Relaxed point defects in Sc7In3N2 (I4/mmm)

Each is one defect in a periodic cell, named by the atoms that it adds and removes. Nearby atoms may have rearranged, and its site needn't be the most stable one. Unless it was free, the lattice is the bulk crystal's, which may come from another functional.

One N vacancy (In15N9Sc35), relaxed in r2SCAN:
59
Lattice="8.8294 -4.4147 0 -4.4147 -8.8294 0 2.2074 6.6221 -11.9648" pbc="T T T"
In 4.425 -4.424 -11.954
Sc 6.622 -2.206 -11.963
In -0.011 -0.013 -11.954
In 4.413 -0.001 -11.957
Sc 2.207 2.203 -11.963
Sc 6.617 2.211 -11.963
In 4.404 4.426 -11.954
In 8.84 0.012 -11.95
Sc 4.376 -6.623 -9.684
Sc 2.207 -4.415 -9.693
Sc 6.62 -4.377 -9.682
Sc 0.038 -2.206 -9.683
N 2.2 -2.207 -9.72
Sc 4.41 -2.207 -9.697
N 6.621 -2.214 -9.719
Sc 8.829 -2.207 -9.694
Sc 2.208 0.004 -9.697
Sc 6.621 -0.004 -9.697
N 2.207 2.214 -9.719
Sc 4.418 2.207 -9.696
N 6.628 2.207 -9.719
Sc 2.208 4.376 -9.684
In -0.012 -4.403 -7.614
In 4.424 -4.426 -7.614
In -0.013 -0.011 -7.618
In 4.414 0 -7.619
In 8.841 0.011 -7.614
Sc 2.196 -6.625 -7.355
Sc 2.217 -2.205 -7.359
Sc 6.619 -2.196 -7.359
Sc 2.209 2.198 -7.359
Sc 6.621 -6.623 -7.151
Sc 4.412 -8.825 -4.585
Sc 0.002 -4.424 -4.585
Sc 4.406 -4.415 -4.585
Sc 0.002 0.001 -4.594
Sc 4.421 0 -4.595
In -2.204 -6.619 -4.345
In 2.207 -6.622 -4.334
In 6.617 -6.627 -4.271
In 2.211 -2.213 -4.345
In 6.618 -2.204 -4.345
Sc 4.415 -11.028 -2.284
Sc 2.207 -8.83 -2.261
Sc 0 -6.625 -2.261
Sc 2.205 -4.416 -2.26
Sc 6.613 -4.408 -2.272
Sc 0.005 -2.217 -2.272
Sc 4.414 -2.207 -2.263
N 0 0 -2.27
Sc 2.217 -0.001 -2.285
N 0.003 -8.831 -2.239
N 4.415 -8.827 -2.234
Sc 4.408 -6.621 -2.248
Sc -2.208 -4.421 -2.25
N -0.001 -4.419 -2.234
N 4.41 -4.413 -2.234
Sc 0.001 0.002 -0.11
Sc 0.002 -8.832 -0.001
